Relaxed surfaces of Ca3P2O8 (R-3)

Miller indices refer to the conventional cell with roughly a = 5.3 Å, c = 18.6 Å. A slab's termination, or an adsorbate's site, needn't be the most stable one. Unless it was free, the lattice is the bulk crystal's, which may come from another functional.

A (0001) slab (6 Ca, 16 O and 4 P atoms), relaxed in r2SCAN:
26
Lattice="5.2443 0 0 -2.6221 4.5417 0 0 0 26.0883" pbc="T T F"
Ca 0 0 7.67
O 2.898 0.091 8.004
O 1.252 1.986 8.004
O 3.716 2.464 8.004
P 2.622 1.514 8.535
O 0 0 9.788
Ca 0 3.028 9.852
O 2.622 1.514 10.069
P 0 0 11.312
O -0.114 1.458 11.804
O 1.416 3.714 11.804
O -1.303 3.911 11.804
Ca 2.622 1.514 12.334
Ca 0 3.028 13.755
O 3.925 0.631 14.284
O 1.206 0.827 14.284
O 2.736 3.084 14.284
P 0 0 14.776
O 0 3.028 16.019
Ca 2.622 1.514 16.236
O 0 0 16.3
P 0 3.028 17.554
O -1.094 2.078 18.085
O 1.37 2.555 18.085
O -0.276 4.45 18.085
Ca 0 0 18.418

A (01-15) slab (12 Ca, 32 O and 8 P atoms), relaxed in r2SCAN with the first 20 atoms held:
52
Lattice="5.2443 0 0 2.6221 9.7951 0 0 0 25.8727" pbc="T T F"
O 2.521 2.739 11.049
Ca 5.244 3.145 11.448
P 5.244 7.04 11.42
Ca 2.622 5.182 11.542
Ca 2.622 9.061 11.495
P 2.622 1.286 11.57
O 5.345 5.588 11.942
O 3.931 1.122 12.376
O 1.414 0.986 12.488
O 5.244 8.008 12.598
O 2.622 6.605 13.275
O 3.83 3.831 13.385
O 1.313 3.695 13.496
O 2.521 9.024 13.931
P 2.622 3.531 14.303
Ca 5.244 9.431 14.331
Ca 5.244 1.672 14.425
Ca 5.244 5.551 14.378
P 2.622 7.572 14.453
O 2.723 2.078 14.824
O 4.588 4.035 7.37
O 4.017 0.859 7.655
O 1.362 1.063 7.802
O 4.949 6.475 8.091
P 5.287 0.738 8.49
Ca 2.903 2.757 8.485
P 5.071 4.955 8.464
Ca 5.23 8.979 8.518
Ca 2.657 6.651 8.78
O 1.295 4.698 8.934
O 2.751 8.994 8.88
O 4.078 4.667 9.665
O 5.12 1.597 9.762
O 2.609 0.279 10.43
O 6.461 7.3 10.508
O 3.908 7.217 10.673
O 3.958 7.396 15.2
O 2.635 4.539 15.443
O 6.65 7.312 15.364
O 5.369 3.22 16.11
O 1.166 0.15 16.208
O 3.949 0.12 16.938
O 5.115 5.618 16.993
Ca 5.209 7.962 17.093
Ca 2.342 2.06 17.388
P 5.201 4.079 17.383
Ca 2.636 5.633 17.355
P 2.796 9.657 17.409
O 2.918 8.137 17.782
O 3.883 3.754 18.071
O 1.228 3.958 18.218
O 0.656 0.782 18.502

A (01-18) slab (15 Ca, 40 O and 10 P atoms), relaxed in r2SCAN with the first 25 atoms held:
65
Lattice="5.2443 0 0 0 13.6134 0 0 0 25.9847" pbc="T T F"
O 2.521 6.473 11.217
P 2.622 4.943 11.419
Ca 0 6.785 11.694
O 3.935 10.93 11.738
O 1.208 11.086 11.658
O 2.622 1.721 11.773
O 0 0.207 12.138
O 3.931 4.611 12.173
Ca 2.622 8.756 12.217
O 1.414 4.455 12.253
P 0 10.598 12.491
O 0.101 9.068 12.693
Ca 2.622 12.557 12.992
O 5.143 2.432 13.291
P 0 0.902 13.493
O 3.83 7.045 13.732
Ca 2.622 2.745 13.768
O 1.313 6.889 13.812
O 0 11.294 13.847
O 1.309 0.571 14.247
O 2.622 9.78 14.212
O 4.036 0.415 14.327
Ca 0 4.715 14.291
P 2.622 6.558 14.565
O 2.723 5.028 14.767
O 4.014 5.432 7.46
O 1.352 5.693 7.693
O 4.545 8.672 7.83
Ca 2.559 3.699 8.017
P 0.029 5.233 8.313
O 0.175 3.706 8.556
Ca 2.926 7.135 8.693
P 5.038 9.289 9.113
O 4.944 10.864 9.089
O 1.254 8.919 9.517
O 1.305 1.338 9.648
O 3.842 1.443 9.577
O 5.027 5.98 9.646
Ca 2.618 10.791 9.822
O 2.643 4.202 10.097
Ca 5.177 13.063 10.095
O 4.024 8.768 10.211
P 2.608 1.042 10.391
O 2.687 13.082 10.523
Ca 5.213 3.008 10.784
Ca 0.031 8.492 15.201
O 2.557 12.032 15.461
P 2.637 10.458 15.594
O 1.22 2.733 15.774
O 2.602 7.299 15.888
Ca 0.067 12.051 15.89
Ca 2.626 0.709 16.162
O 0.217 5.521 16.338
O 3.939 10.163 16.337
O 1.402 10.058 16.407
O 3.99 2.582 16.467
O 0.3 0.636 16.896
P 0.206 2.212 16.872
Ca 2.318 4.365 17.292
O 5.069 7.795 17.429
P 5.215 6.268 17.672
Ca 2.685 7.802 17.967
O 0.699 2.829 18.154
O 3.893 5.807 18.291
O 1.23 6.069 18.525
